Relaxed surfaces of NiCo7 (Fm-3m)

Miller indices refer to the conventional cell with roughly a = 7.0 Å. A slab's termination, or an adsorbate's site, needn't be the most stable one. Unless it was free, the lattice is the bulk crystal's, which may come from another functional.

A (111) slab (21 Co and 3 Ni atoms, net moment 40.5 μB), relaxed in r2SCAN with the first 8 atoms held:
24
Lattice="4.9549 0 0 -2.4775 4.2911 0 0 0 24.1342" pbc="T T F"
Co 0 1.43 11.056
Co 2.477 1.43 11.056
Co -1.239 3.576 11.056
Co 1.239 3.576 11.056
Co 1.239 0.715 13.079
Co 3.716 0.715 13.079
Ni 0 2.861 13.079
Co 2.477 2.861 13.079
Co 0 2.861 7.012
Co 1.232 0.712 7.068
Co 3.722 0.712 7.068
Co 2.477 2.868 7.068
Ni 0 0 9.031
Co 2.477 0 8.998
Co -1.239 2.146 8.998
Co 1.239 2.146 8.998
Co 0 0 15.112
Co -1.238 2.146 15.129
Co 1.238 2.146 15.129
Co 0 4.29 15.129
Co 0 1.424 17.059
Ni 2.477 1.43 17.098
Co -1.245 3.579 17.059
Co 1.245 3.579 17.059

A (331) slab (49 Co and 7 Ni atoms, net moment 95.9 μB), relaxed in r2SCAN with the first 20 atoms held:
56
Lattice="4.9549 0 0 2.4775 10.799 0 0 0 25.2731" pbc="T T F"
Co 1.239 2.558 11.029
Co 3.716 2.558 11.029
Co 2.477 7.957 11.029
Ni 4.955 7.957 11.029
Co 2.477 4.547 11.833
Co 4.955 4.547 11.833
Co 3.716 9.946 11.833
Co 6.194 9.946 11.833
Co 2.477 1.137 12.637
Ni 4.955 1.137 12.637
Co 3.716 6.536 12.637
Co 6.194 6.536 12.637
Co 1.239 3.126 13.44
Co 3.716 3.126 13.44
Co 2.477 8.526 13.44
Co 4.955 8.526 13.44
Ni 2.477 5.115 14.244
Co 4.955 5.115 14.244
Co 3.716 10.515 14.244
Co 6.194 10.515 14.244
Co 2.477 3.484 7.189
Co 4.955 3.454 7.157
Ni 4.955 0.009 7.916
Co 3.71 5.431 7.89
Co 6.2 5.431 7.89
Co 2.477 0.031 7.979
Co 1.235 1.973 8.588
Co 3.72 1.973 8.588
Co 2.477 7.428 8.585
Co 4.955 7.394 8.657
Co 4.955 3.994 9.408
Co 3.711 9.359 9.4
Co 6.199 9.359 9.4
Ni 2.477 3.992 9.459
Co 2.477 0.564 10.226
Co 4.955 0.566 10.233
Co 3.716 5.998 10.207
Co 6.194 5.998 10.207
Co 2.477 1.686 15.045
Co 3.714 7.117 15.042
Co 6.196 7.117 15.042
Co 4.955 1.68 15.061
Co 1.238 3.673 15.857
Co 3.717 3.673 15.857
Co 2.477 9.123 15.894
Ni 4.955 9.127 15.874
Co 1.239 0.295 16.604
Co 3.716 0.295 16.604
Co 2.477 5.682 16.67
Co 4.955 5.685 16.696
Co 3.72 7.629 17.305
Co 6.19 7.629 17.305
Ni 4.955 2.241 17.42
Co 2.477 2.253 17.37
Co 1.234 4.216 18.103
Co 3.721 4.216 18.103

A (110) slab (35 Co and 5 Ni atoms, net moment 68.6 μB), relaxed in r2SCAN with the first 16 atoms held:
40
Lattice="4.9549 0 0 0 7.0073 0 0 0 25.1686" pbc="T T F"
Ni 0 0 10.726
Co 2.477 0 10.726
Co 0 3.504 10.726
Co 2.477 3.504 10.726
Co 1.239 1.752 11.965
Co 3.716 1.752 11.965
Co 1.239 5.255 11.965
Co 3.716 5.255 11.965
Co 0 0 13.204
Co 2.477 0 13.204
Co 0 3.504 13.204
Ni 2.477 3.504 13.204
Co 1.239 1.752 14.442
Co 3.716 1.752 14.442
Co 1.239 5.255 14.442
Co 3.716 5.255 14.442
Co 1.24 1.734 7.16
Co 3.715 1.734 7.16
Co 1.24 5.273 7.16
Co 3.715 5.273 7.16
Co 0 0 8.235
Co 2.477 0 8.215
Co 0 3.504 8.2
Ni 2.477 3.504 8.217
Co 1.238 1.758 9.492
Co 3.717 1.758 9.492
Co 1.238 5.249 9.492
Co 3.717 5.249 9.492
Ni 0 0 15.645
Co 2.477 0 15.692
Co 0 3.504 15.679
Co 2.477 3.504 15.664
Co 1.242 1.765 16.948
Co 3.713 1.765 16.948
Co 1.242 5.242 16.948
Co 3.713 5.242 16.948
Co 0 0 17.983
Co 2.477 0 18.024
Co 0 3.504 18.004
Ni 2.477 3.504 18.058

A (211) slab (56 Co and 8 Ni atoms, net moment 110.3 μB), relaxed in r2SCAN with the first 20 atoms held:
64
Lattice="4.9549 0 0 0 12.1371 0 0 0 25.4629" pbc="T T F"
Co 1.239 0 11.301
Co 3.716 0 11.301
Co 1.239 6.069 11.301
Co 3.716 6.069 11.301
Ni 0 4.046 12.016
Co 2.477 4.046 12.016
Co 0 10.114 12.016
Co 2.477 10.114 12.016
Co 1.239 2.023 12.731
Co 3.716 2.023 12.731
Co 1.239 8.091 12.731
Co 3.716 8.091 12.731
Co 0 0 13.447
Ni 2.477 0 13.447
Co 0 6.069 13.447
Co 2.477 6.069 13.447
Co 1.239 4.046 14.162
Co 3.716 4.046 14.162
Co 1.239 10.114 14.162
Co 3.716 10.114 14.162
Co 1.232 12.084 7.134
Co 3.723 12.084 7.134
Ni 2.477 4.001 7.815
Co 0 10.124 7.816
Co 2.477 10.114 7.767
Co 0 4.019 7.866
Co 1.245 2.014 8.407
Co 3.71 2.014 8.407
Co 1.244 8.1 8.504
Co 3.711 8.1 8.504
Co 0 6.072 9.115
Co 2.477 6.06 9.095
Ni 0 0.005 9.179
Co 2.477 12.132 9.155
Co 1.247 4.068 9.878
Co 3.708 4.068 9.878
Co 1.239 10.102 9.866
Co 3.715 10.102 9.866
Co 0 2.039 10.573
Co 2.477 2.039 10.577
Co 0 8.088 10.574
Ni 2.477 8.08 10.591
Co 0 2.028 14.875
Co 2.477 2.026 14.888
Ni 0 8.09 14.876
Co 2.477 8.078 14.891
Co 1.235 0.015 15.599
Co 3.72 0.015 15.599
Co 1.244 6.053 15.581
Co 3.71 6.053 15.581
Ni 2.477 4.036 16.331
Co 0 10.114 16.309
Co 2.477 10.126 16.292
Co 0 4.038 16.356
Co 1.232 2.013 16.95
Co 3.723 2.013 16.95
Co 1.244 8.114 17.052
Co 3.711 8.114 17.052
Co 0 6.107 17.612
Co 2.477 6.095 17.615
Ni 0 0.01 17.695
Co 2.477 12.135 17.654
Co 1.252 10.148 18.32
Co 3.703 10.148 18.32
